Relaxed structures: CaSnBi2O8

The Ca and Bi atoms of CaSnBi2O8 were arranged in different patterns on the sites that they share. All patterns used one cell of 24 atoms with 6 of these sites, and the atoms and the lattice relaxed.

CaSnBi2O8 (Cmm2), relaxed in r2SCAN (VASP):
{"group": "Cmm2", "cell": {"a": 6.899, "b": 7.129, "c": 6.692}, "sites": [["Bi", "2a", 0, 0, 0.0044], ["Bi", "2b", 0, 0.5, 0.7435], ["Ca", "2b", 0, 0.5, 0.2525], ["O", "4d", 0.1976, 0.5, 0.9812], ["O", "4d", 0.2045, 0.5, 0.5179], ["O", "4e", 0, 0.181, 0.2531], ["O", "4e", 0, 0.1916, 0.7479], ["Sn", "2a", 0, 0, 0.4994]]}

CaSnBi2O8 (Cmm2), relaxed in PBEsol (VASP):
{"group": "Cmm2", "cell": {"a": 6.9, "b": 7.129, "c": 6.702}, "sites": [["Bi", "2a", 0, 0, 0.0047], ["Bi", "2b", 0, 0.5, 0.7436], ["Ca", "2b", 0, 0.5, 0.2525], ["O", "4d", 0.1967, 0.5, 0.9831], ["O", "4d", 0.2037, 0.5, 0.5158], ["O", "4e", 0, 0.182, 0.2533], ["O", "4e", 0, 0.1913, 0.7479], ["Sn", "2a", 0, 0, 0.499]]}

CaSnBi2O8 (Immm), relaxed in PBEsol (VASP):
{"group": "Immm", "cell": {"a": 7.013, "b": 7.119, "c": 13.403}, "sites": [["Bi", "4i", 0, 0, 0.2401], ["Bi", "4j", 0, 0.5, 0.3724], ["Ca", "4j", 0, 0.5, 0.1179], ["O", "4e", 0.1901, 0.5, 0.5], ["O", "4f", 0.2254, 0.5, 0], ["O", "8l", 0, 0.1841, 0.1178], ["O", "8l", 0, 0.1925, 0.3686], ["O", "8m", 0.1986, 0.5, 0.2566], ["Sn", "2a", 0, 0, 0], ["Sn", "2c", 0, 0, 0.5]]}

CaSnBi2O8 (Imm2), relaxed in PBEsol (VASP):
{"group": "Imm2", "cell": {"a": 6.985, "b": 7.041, "c": 13.492}, "sites": [["Bi", "2a", 0, 0, 0.4947], ["Bi", "2b", 0, 0.5, 0.1203], ["Bi", "2b", 0, 0.5, 0.3696], ["Bi", "2b", 0, 0.5, 0.6363], ["Ca", "2a", 0, 0, 0.0006], ["Ca", "2b", 0, 0.5, 0.8785], ["O", "4c", 0.1828, 0, 0.3731], ["O", "4c", 0.1857, 0, 0.6216], ["O", "4c", 0.199, 0, 0.1391], ["O", "4c", 0.2007, 0, 0.8621], ["O", "4d", 0, 0.2899, 0.7454], ["O", "4d", 0, 0.3048, 0.247], ["O", "4d", 0, 0.3066, 0.0129], ["O", "4d", 0, 0.3125, 0.4999], ["Sn", "2a", 0, 0, 0.2513], ["Sn", "2a", 0, 0, 0.7465]]}
